Relaxed point defects in WN18 (P-3)

Each is one defect in a periodic cell, named by the atoms that it adds and removes. Nearby atoms may have rearranged, and its site needn't be the most stable one. Unless it was free, the lattice is the bulk crystal's, which may come from another functional.

One interstitial H atom (HN108W6, charge +1), loosely relaxed in r2SCAN+rVV10:
115
Lattice="9.2773 0 -7.2616 -4.6387 8.0344 -7.2616 4.6387 8.0344 7.2616" pbc="T T T"
N 5.612 6.428 -8.567
N 5.137 5.393 -8.453
N -0.233 6.918 -8.473
N 2.744 8.016 -8.51
N 2.039 8.917 -8.471
N 5.535 9.694 -8.538
N 1.309 9.889 -8.502
N 6.073 12.782 -8.486
N 4.599 4.307 -8.386
N 8.007 4.341 -8.436
N 6.671 9.801 -8.422
N 7.876 9.881 -8.356
W 0.013 5.356 -7.23
W 9.239 5.364 -7.231
W 4.856 13.478 -7.088
N 1.314 11.799 -6.374
N -1.421 6.17 -6.155
N 1.421 6.209 -6.163
N 8.762 2.644 -6.051
N 3.154 3.237 -6.058
N 5.859 3.678 -6.073
N 9.304 3.726 -6.118
N 7.822 6.168 -6.13
N 2.628 6.282 -6.084
N -2.067 7.194 -6.11
N 7.158 7.18 -6.061
N 0.269 9.223 -6.108
N 9.559 9.18 -6.062
N 4.86 11.811 -6.079
N 6.284 14.317 -6.134
N 3.762 6.386 -5.956
N -2.702 8.143 -6.015
N 4.281 10.742 -6.034
N 7.854 11.323 -6.037
N 7.486 14.417 -6.002
N 8.283 1.609 -5.936
N 6.507 8.115 -5.944
N 3.762 9.727 -5.945
N 8.607 14.55 -5.83
N 1.192 12.284 -5.259
N 0.844 9.029 -5.061
N 5.463 0.943 -5.016
N 2.707 2.829 -5.01
N 5.779 4.24 -5.007
N 10.075 8.944 -4.995
N -1.89 10.931 -4.998
N 7.436 10.906 -4.98
N 10.441 12.293 -5.028
N 1.09 12.749 -4.217
N 1.378 8.772 -4.076
N 6.011 0.714 -4.03
N 2.236 2.48 -4.021
N 5.766 4.802 -4.002
N 10.556 8.647 -3.993
N 6.985 10.55 -3.984
N -2.368 10.61 -4.005
N 10.39 12.84 -4.018
N 2.282 5.509 -3.3
N 11.587 5.51 -3.281
N -1.311 7.418 -3.278
N 3.583 11.278 -3.28
N 7.034 13.564 -3.262
N 3.313 15.412 -3.251
N -1.095 3.205 -3.235
N 7.906 7.255 -3.149
N 8.219 3.326 -3.023
N 1.834 5.174 -2.296
N 11.139 5.163 -2.285
N -0.823 7.137 -2.276
N 3.532 11.834 -2.275
N 6.565 13.217 -2.27
N 3.841 15.153 -2.262
N -1.154 3.772 -2.237
N 8.468 7.031 -2.174
N 8.028 3.783 -2.001
N 0.733 1.583 -1.374
N 4.97 5.348 -1.264
N 5.468 6.377 -1.321
N 2.744 7.967 -1.316
N 12.024 7.959 -1.253
N 5.516 9.669 -1.302
N 1.009 14.476 -1.348
N 1.861 1.696 -1.224
N 4.429 4.26 -1.247
N 1.42 4.782 -1.228
N -0.299 6.915 -1.208
N 2.1 8.906 -1.202
N 11.368 8.895 -1.163
N 6.651 9.769 -1.183
N 3.419 12.393 -1.209
N 6.121 12.813 -1.221
N 0.518 13.448 -1.226
N 3.065 1.775 -1.106
N 9.078 6.872 -1.137
N 7.86 9.84 -1.112
N 1.441 9.921 -1.136
N 10.699 9.903 -1.122
N -0.036 12.372 -1.147
N 7.904 4.352 -0.904
H 7.078 4.055 -0.267
W 4.507 2.633 -0.144
W 0.028 10.733 -0.042
W 9.262 10.711 -0.048
N 1.391 6.215 1.09
N 4.664 11.755 1.114
N 3.204 3.284 1.209
N 2.597 6.29 1.158
N 7.259 7.124 1.22
N 9.519 9.148 1.199
N 4.124 10.672 1.183
N 1.271 11.747 1.159
N 8.043 6.194 1.253
N 3.732 6.395 1.278
N 6.513 7.99 1.261
N 3.646 9.637 1.299

One interstitial H atom (HN108W6, charge -1), loosely relaxed in r2SCAN+rVV10:
115
Lattice="9.2773 0 -7.2616 -4.6387 8.0344 -7.2616 4.6387 8.0344 7.2616" pbc="T T T"
N 5.522 9.677 -8.551
N 8.051 4.337 -8.478
N 5.617 6.336 -8.473
N -0.234 6.934 -8.457
N 2.766 8.003 -8.504
N 4.611 4.206 -8.406
N 5.139 5.289 -8.415
N 2.117 8.941 -8.409
N 6.657 9.766 -8.428
N 1.46 9.959 -8.36
N 6.107 12.854 -8.45
N 7.865 9.822 -8.349
W 9.268 10.677 -7.27
W 9.266 5.299 -7.228
W 0.059 5.354 -7.229
N 9.316 3.67 -6.154
N 1.451 6.206 -6.159
N 3.164 3.332 -6.052
N 5.978 3.552 -6.059
N -1.386 6.144 -6.136
N 7.837 6.108 -6.148
N 2.656 6.309 -6.064
N 7.179 7.123 -6.094
N -2.046 7.158 -6.107
N 0.272 9.178 -6.064
N 4.128 10.727 -6.071
N 1.229 11.751 -6.051
N 4.672 11.808 -6.109
N 6.041 14.302 -6.14
N 7.249 14.367 -6.109
N 8.847 2.567 -5.982
N -2.698 8.097 -6.026
N 6.53 8.062 -5.993
N 9.54 9.141 -6.02
N 3.644 9.692 -5.979
N 7.793 11.256 -6.037
N 8.388 14.455 -6.027
N 3.783 6.444 -5.92
N 8.441 1.52 -5.762
N 2.721 2.939 -5.002
N 5.757 4.153 -5.032
N 0.82 8.985 -5.003
N 10.132 8.963 -4.979
N -1.895 10.899 -4.99
N 7.326 10.863 -4.991
N 1.096 12.322 -4.994
N 10.369 12.342 -5.031
N 5.363 0.883 -4.858
N 10.317 12.956 -4.061
N 2.259 2.597 -3.999
N 5.636 4.744 -4.048
N 1.333 8.74 -4.003
N 10.684 8.739 -3.996
N 6.837 10.531 -4.006
N -2.35 10.561 -3.989
N 1.029 12.89 -3.996
N 5.953 0.625 -3.899
N -1.154 3.226 -3.293
N 8.035 7.409 -3.302
N 3.532 11.246 -3.25
N 7.103 13.512 -3.278
N 8.274 3.27 -3.237
N 11.694 5.543 -3.222
N 2.346 5.593 -3.235
N -1.343 7.34 -3.233
N 3.227 15.322 -3.209
N -1.159 3.784 -2.287
N 1.901 5.199 -2.252
N 8.505 7.143 -2.287
N 3.516 11.819 -2.253
N 6.608 13.21 -2.285
N 8.183 3.822 -2.232
N 11.205 5.214 -2.234
N -0.815 7.087 -2.243
N 3.797 15.121 -2.231
N 0.938 1.561 -1.37
N 5.643 6.463 -1.351
N 2.788 7.98 -1.275
N 12.071 8.043 -1.305
N 0.947 14.438 -1.283
N 2.063 1.728 -1.226
N 8.034 4.373 -1.166
N 1.476 4.749 -1.21
N 5.162 5.433 -1.21
N -0.246 6.888 -1.194
N 9.001 6.93 -1.209
N 2.115 8.9 -1.162
N 5.508 9.766 -1.234
N 3.433 12.397 -1.195
N 6.136 12.846 -1.235
N 0.479 13.395 -1.18
N 3.26 1.865 -1.125
N 4.618 4.355 -1.113
N 11.85 9.272 -1.102
N 7.861 9.738 -1.097
N 6.653 9.784 -1.131
N 1.431 9.897 -1.096
N -0.051 12.311 -1.127
N 10.687 9.732 -0.875
W 4.649 2.714 -0.042
W 9.264 5.419 0.049
W 9.315 10.566 -0.023
N 1.395 6.175 1.116
N 7.824 6.201 1.13
N 4.698 11.75 1.111
N 3.169 3.261 1.211
N 2.602 6.259 1.165
N 7.109 7.178 1.207
N 4.139 10.679 1.18
N 1.21 11.716 1.201
N 3.739 6.371 1.265
N 6.409 8.074 1.334
N 3.64 9.655 1.295
N 9.363 9.125 1.406
H 3.817 7.992 5.799

One interstitial H atom (HN108W6, atomic moments summing to 0.9 μB), loosely relaxed in r2SCAN+rVV10:
115
Lattice="9.2773 0 -7.2616 -4.6387 8.0344 -7.2616 4.6387 8.0344 7.2616" pbc="T T T"
N 5.618 6.417 -8.561
N 5.53 9.683 -8.562
N 5.136 5.383 -8.452
N -0.235 6.918 -8.476
N 2.748 8.017 -8.496
N 2.041 8.917 -8.465
N 1.321 9.895 -8.502
N 6.085 12.776 -8.526
N 4.592 4.302 -8.393
N 8.012 4.337 -8.431
N 6.663 9.798 -8.43
N 7.868 9.887 -8.351
W 0.011 5.357 -7.238
W 9.25 5.364 -7.229
W 4.863 13.482 -7.109
N 1.324 11.772 -6.356
N -1.421 6.166 -6.156
N 1.419 6.212 -6.166
N 3.151 3.237 -6.056
N 5.857 3.683 -6.079
N 9.315 3.734 -6.119
N 7.827 6.158 -6.135
N 2.626 6.285 -6.089
N -2.071 7.187 -6.115
N 7.166 7.172 -6.065
N 0.271 9.204 -6.103
N 9.555 9.173 -6.062
N 4.857 11.804 -6.073
N 6.273 14.335 -6.111
N 8.77 2.654 -6.047
N 3.76 6.386 -5.963
N -2.709 8.134 -6.023
N 3.761 9.718 -5.958
N 4.285 10.737 -6.034
N 7.852 11.317 -6.027
N 7.481 14.396 -6.021
N 8.288 1.62 -5.927
N 6.52 8.11 -5.949
N 8.61 14.521 -5.86
N 1.213 12.269 -5.248
N 0.845 9.02 -5.055
N 5.468 0.931 -5.007
N 2.701 2.83 -5.01
N 5.763 4.244 -5.013
N 10.079 8.949 -4.995
N -1.885 10.917 -4.985
N 7.428 10.908 -4.971
N 10.442 12.291 -5.023
N 1.122 12.739 -4.207
N 1.382 8.769 -4.069
N 6.013 0.689 -4.024
N 2.226 2.485 -4.021
N 5.738 4.806 -4.008
N 10.566 8.662 -3.992
N -2.363 10.586 -3.994
N 6.974 10.559 -3.974
N 10.394 12.835 -4.011
N 2.294 5.504 -3.298
N 11.629 5.527 -3.299
N -1.32 7.414 -3.274
N 3.588 11.255 -3.266
N -1.089 3.21 -3.235
N 7.892 7.262 -3.175
N 7.058 13.571 -3.245
N 3.306 15.441 -3.244
N 8.196 3.327 -3.027
N 1.842 5.171 -2.295
N 11.178 5.178 -2.3
N -0.826 7.134 -2.273
N 3.533 11.821 -2.267
N 6.577 13.222 -2.26
N 3.836 15.168 -2.26
N -1.147 3.773 -2.234
N 8.46 7.038 -2.2
N 8.004 3.774 -2.003
N 0.735 1.597 -1.362
N 1 14.472 -1.357
N 4.975 5.362 -1.254
N 5.471 6.394 -1.313
N 2.728 7.97 -1.308
N 12.032 7.964 -1.254
N 5.514 9.668 -1.299
N 1.865 1.709 -1.216
N 4.44 4.272 -1.234
N 1.424 4.78 -1.229
N -0.295 6.915 -1.209
N 9.066 6.884 -1.165
N 2.087 8.913 -1.197
N 11.37 8.894 -1.161
N 6.648 9.768 -1.179
N 3.415 12.392 -1.207
N 6.121 12.812 -1.217
N 0.51 13.444 -1.225
N 3.069 1.779 -1.106
N 7.856 9.841 -1.107
N 1.433 9.931 -1.137
N 10.695 9.9 -1.12
N -0.042 12.369 -1.136
N 7.889 4.35 -0.91
H 7.074 4.047 -0.267
W 4.511 2.637 -0.132
W 0.018 10.735 -0.037
W 9.258 10.7 -0.038
N 1.387 6.215 1.08
N 4.671 11.758 1.115
N 3.211 3.293 1.232
N 8.01 6.205 1.231
N 2.593 6.291 1.162
N 7.256 7.151 1.201
N 6.505 8.022 1.223
N 9.527 9.154 1.211
N 4.126 10.677 1.179
N 1.271 11.748 1.163
N 3.727 6.392 1.295
N 3.64 9.646 1.291

One interstitial H atom (HN108W6, charge +1), loosely relaxed in HSE06:
115
Lattice="9.2773 0 -7.2616 -4.6387 8.0344 -7.2616 4.6387 8.0344 7.2616" pbc="T T T"
N 5.565 6.445 -8.649
N 2.795 8.041 -8.586
N 5.549 9.679 -8.618
N 8.075 4.359 -8.452
N 5.118 5.413 -8.502
N -0.257 6.876 -8.489
N 2.09 8.925 -8.508
N 6.671 9.797 -8.477
N 1.359 9.891 -8.484
N 6.052 12.822 -8.454
N 4.611 4.321 -8.394
N 7.867 9.896 -8.378
W 9.278 5.373 -7.229
W 4.821 13.512 -7.079
N 1.313 11.755 -6.324
N -1.425 6.153 -6.169
N 1.4 6.182 -6.197
N 7.854 6.168 -6.161
N 8.795 2.66 -6.062
N 3.165 3.257 -6.072
N 5.852 3.712 -6.081
N 9.318 3.746 -6.131
N 2.601 6.275 -6.121
N -2.086 7.159 -6.092
N 7.179 7.166 -6.096
N 0.298 9.184 -6.114
N 9.527 9.18 -6.078
N 7.812 11.292 -6.061
N 4.82 11.861 -6.076
N 6.221 14.349 -6.11
N 8.336 1.627 -5.952
N 3.723 6.403 -6.003
N -2.735 8.084 -5.977
N 6.52 8.084 -5.989
N 4.294 10.771 -6.027
N 3.828 9.742 -5.941
N 7.414 14.465 -5.946
N 8.52 14.609 -5.758
N 1.178 12.253 -5.225
N 0.89 8.953 -5.089
N 5.474 0.985 -5.022
N 2.727 2.833 -5.033
N 5.78 4.281 -5.026
N 10.054 8.948 -5.022
N -1.854 10.89 -5.001
N 7.384 10.904 -5.003
N 10.378 12.26 -5.014
N 1.068 12.729 -4.199
N 6.031 0.767 -4.051
N 2.276 2.463 -4.054
N 1.436 8.683 -4.127
N 5.765 4.837 -4.029
N 10.545 8.672 -4.03
N -2.316 10.572 -4.011
N 6.934 10.569 -4.011
N 10.313 12.789 -4.007
N 2.356 5.487 -3.264
N 11.555 5.498 -3.254
N -1.307 7.365 -3.254
N -1.017 3.238 -3.239
N 3.542 11.227 -3.241
N 6.99 13.597 -3.238
N 3.262 15.361 -3.234
N 7.873 7.306 -3.111
N 8.23 3.362 -3.043
N 1.904 5.177 -2.265
N 11.119 5.175 -2.258
N -0.803 7.116 -2.263
N 6.533 13.226 -2.262
N 3.802 15.114 -2.261
N -1.085 3.792 -2.246
N 8.438 7.071 -2.152
N 3.503 11.788 -2.249
N 8.043 3.801 -2.026
N 0.819 1.574 -1.394
N 5.435 6.367 -1.323
N 2.741 8.014 -1.296
N 12.035 8.012 -1.288
N 5.556 9.661 -1.268
N 0.949 14.469 -1.32
N 1.936 1.688 -1.24
N 4.482 4.228 -1.213
N 1.474 4.816 -1.199
N 4.982 5.329 -1.25
N -0.262 6.911 -1.207
N 2.081 8.931 -1.191
N 11.376 8.931 -1.178
N 6.678 9.786 -1.164
N 3.409 12.362 -1.197
N 6.089 12.802 -1.227
N 0.485 13.439 -1.204
N 3.134 1.771 -1.108
N 9.054 6.883 -1.131
N 1.404 9.929 -1.125
N 7.881 9.879 -1.101
N 10.702 9.928 -1.106
N -0.047 12.358 -1.124
N 7.914 4.349 -0.921
H 7.113 4.02 -0.322
W 4.559 2.609 -0.128
W 9.275 10.747 -0.052
W -0.003 10.727 -0.049
W 4.628 13.365 0.026
N 1.395 6.209 1.111
N 4.653 11.758 1.116
N 3.236 3.233 1.208
N 8.003 6.204 1.231
N 2.593 6.306 1.215
N 7.196 7.108 1.233
N 9.519 9.195 1.208
N 4.144 10.668 1.223
N 1.214 11.72 1.177
N 6.431 7.941 1.295
N 3.713 6.424 1.36
N 3.694 9.637 1.368

One interstitial H atom (HN108W6, atomic moments summing to 0.9 μB), loosely relaxed in HSE06:
115
Lattice="9.2773 0 -7.2616 -4.6387 8.0344 -7.2616 4.6387 8.0344 7.2616" pbc="T T T"
N 5.537 9.643 -8.66
N 5.58 6.425 -8.631
N 2.773 8.032 -8.576
N 5.118 5.399 -8.486
N -0.247 6.856 -8.485
N 2.086 8.928 -8.48
N 6.653 9.78 -8.501
N 6.076 12.842 -8.548
N 4.595 4.317 -8.382
N 8.086 4.356 -8.446
N 1.375 9.907 -8.439
N 7.847 9.894 -8.387
W 9.287 5.373 -7.218
W 4.8 13.524 -7.153
N 1.27 11.779 -6.256
N -1.434 6.131 -6.168
N 1.393 6.177 -6.186
N 7.861 6.173 -6.167
N 8.792 2.66 -6.056
N 5.874 3.73 -6.088
N 9.317 3.744 -6.126
N 2.594 6.275 -6.114
N -2.096 7.136 -6.091
N 7.178 7.167 -6.108
N 9.517 9.136 -6.1
N 0.298 9.198 -6.075
N 4.265 10.783 -6.071
N 4.805 11.857 -6.113
N 6.176 14.38 -6.083
N 3.189 3.257 -6.032
N 3.716 6.407 -6
N -2.745 8.06 -5.975
N 6.511 8.079 -6.008
N 3.776 9.756 -6.001
N 7.8 11.249 -6.047
N 7.383 14.388 -6.004
N 8.333 1.627 -5.942
N 8.507 14.461 -5.852
N 1.189 12.294 -5.164
N 0.899 8.946 -5.062
N 5.476 0.99 -5.004
N 2.75 2.847 -4.988
N 5.78 4.294 -5.031
N 10.057 8.947 -5.04
N -1.882 10.878 -5
N 7.343 10.887 -4.995
N 10.38 12.219 -4.992
N 1.451 8.652 -4.11
N 1.136 12.791 -4.143
N 6.005 0.764 -4.02
N 2.298 2.493 -4.004
N 5.743 4.847 -4.034
N 10.564 8.717 -4.045
N -2.347 10.536 -4.019
N 6.868 10.579 -4.005
N 10.333 12.743 -3.982
N 2.361 5.501 -3.254
N 11.738 5.561 -3.257
N -1.312 7.329 -3.258
N -0.994 3.225 -3.226
N 7.833 7.391 -3.173
N 3.555 11.16 -3.209
N 7.04 13.569 -3.2
N 3.241 15.364 -3.208
N 8.239 3.336 -3.11
N 1.912 5.183 -2.256
N 11.237 5.224 -2.287
N -0.799 7.095 -2.267
N -1.068 3.784 -2.236
N 8.403 7.126 -2.219
N 3.509 11.744 -2.232
N 6.561 13.2 -2.234
N 3.796 15.108 -2.247
N 8.039 3.779 -2.097
N 5.385 6.412 -1.369
N 0.849 1.616 -1.332
N 4.969 5.362 -1.26
N 2.728 8.019 -1.272
N 12.055 8.04 -1.296
N 5.542 9.648 -1.256
N 0.937 14.466 -1.321
N 1.97 1.713 -1.194
N 4.502 4.246 -1.191
N 1.486 4.814 -1.192
N -0.25 6.906 -1.213
N 9.016 6.908 -1.21
N 2.063 8.935 -1.182
N 11.379 8.945 -1.183
N 3.409 12.344 -1.192
N 6.095 12.775 -1.208
N 0.479 13.435 -1.193
N 3.169 1.781 -1.081
N 6.663 9.783 -1.143
N 1.383 9.931 -1.136
N 7.863 9.89 -1.072
N 10.687 9.932 -1.111
N -0.044 12.352 -1.099
N 7.896 4.345 -1.004
H 7.101 4.004 -0.437
W 4.585 2.642 -0.083
W -0.03 10.717 -0.045
W 9.272 10.736 -0.037
W 4.629 13.351 0.028
N 1.401 6.201 1.116
N 4.66 11.744 1.126
N 3.213 3.241 1.22
N 7.916 6.215 1.166
N 2.601 6.301 1.213
N 7.219 7.192 1.222
N 9.552 9.213 1.214
N 4.151 10.654 1.232
N 1.202 11.682 1.197
N 3.72 6.424 1.348
N 6.513 8.086 1.306
N 3.698 9.623 1.375

One interstitial H atom (HN108W6, charge -1), loosely relaxed in HSE06:
115
Lattice="9.2773 0 -7.2616 -4.6387 8.0344 -7.2616 4.6387 8.0344 7.2616" pbc="T T T"
N 2.817 8.043 -8.595
N 5.564 9.632 -8.624
N 8.116 4.355 -8.514
N 5.617 6.308 -8.484
N -0.251 6.904 -8.462
N 2.163 8.96 -8.462
N 6.684 9.743 -8.475
N 6.071 12.887 -8.455
N 4.626 4.192 -8.371
N 5.147 5.27 -8.406
N 7.883 9.83 -8.361
N 1.491 9.959 -8.365
W 9.256 10.68 -7.271
W 0.036 5.342 -7.238
N 9.325 3.69 -6.189
N 7.862 6.093 -6.177
N 1.443 6.177 -6.2
N 6.011 14.307 -6.168
N 3.162 3.368 -6.058
N -1.389 6.133 -6.144
N 2.641 6.305 -6.099
N -2.061 7.133 -6.095
N 7.192 7.094 -6.107
N 0.306 9.149 -6.085
N 4.168 10.75 -6.07
N 7.76 11.238 -6.071
N 4.674 11.844 -6.119
N 7.212 14.384 -6.117
N 8.882 2.587 -5.976
N 5.965 3.515 -6.036
N 3.754 6.467 -5.957
N 6.535 8.013 -6
N -2.721 8.053 -6.003
N 9.509 9.16 -6.009
N 3.726 9.708 -5.977
N 1.242 11.705 -6.017
N 8.339 14.481 -6.022
N 8.509 1.548 -5.717
N 2.707 2.972 -5.023
N 5.768 4.13 -5.022
N 0.848 8.932 -5.033
N 10.104 9.002 -4.971
N -1.868 10.866 -5.014
N 7.284 10.863 -5.03
N 1.084 12.287 -4.977
N 10.33 12.334 -5.022
N 5.314 0.896 -4.843
N 5.661 4.727 -4.052
N 6.796 10.54 -4.052
N 10.266 12.946 -4.064
N 2.244 2.622 -4.035
N 1.35 8.675 -4.042
N 10.657 8.811 -3.995
N -2.319 10.534 -4.021
N 0.983 12.857 -3.995
N 5.92 0.646 -3.905
N -1.088 3.269 -3.323
N 7.995 7.423 -3.286
N 7.044 13.558 -3.278
N 8.334 3.278 -3.222
N 2.452 5.609 -3.187
N 11.66 5.583 -3.205
N -1.339 7.317 -3.219
N 3.508 11.229 -3.227
N 3.211 15.297 -3.193
N -1.099 3.806 -2.318
N 8.457 7.154 -2.28
N 6.566 13.229 -2.297
N 8.211 3.815 -2.225
N 1.985 5.232 -2.219
N 11.177 5.247 -2.228
N -0.802 7.083 -2.24
N 3.492 11.799 -2.239
N 3.781 15.099 -2.227
N 1.005 1.573 -1.393
N 5.637 6.449 -1.325
N 12.027 8.083 -1.316
N 6.097 12.845 -1.259
N 0.902 14.434 -1.292
N 2.118 1.735 -1.246
N 8.041 4.356 -1.162
N 1.53 4.803 -1.189
N 5.185 5.419 -1.18
N -0.224 6.893 -1.202
N 8.945 6.919 -1.209
N 2.794 8.009 -1.24
N 5.503 9.75 -1.217
N 3.42 12.384 -1.191
N 0.458 13.393 -1.179
N 3.311 1.868 -1.136
N 4.671 4.333 -1.074
N 2.112 8.91 -1.129
N 11.835 9.302 -1.106
N 6.637 9.785 -1.116
N 7.839 9.757 -1.075
N 1.418 9.893 -1.056
N -0.048 12.304 -1.111
N 10.668 9.753 -0.845
W 4.692 2.69 -0.042
W 0.015 5.308 0.02
W 9.24 5.431 0.048
W 9.312 10.563 -0.009
N 1.384 6.175 1.128
N 7.822 6.192 1.134
N 4.687 11.758 1.098
N 3.205 3.216 1.195
N 2.583 6.275 1.203
N 7.095 7.15 1.248
N 4.166 10.677 1.209
N 1.169 11.702 1.22
N 3.706 6.397 1.32
N 6.391 8.026 1.402
N 9.296 9.146 1.443
N 3.702 9.652 1.356
H 3.758 8.013 5.766
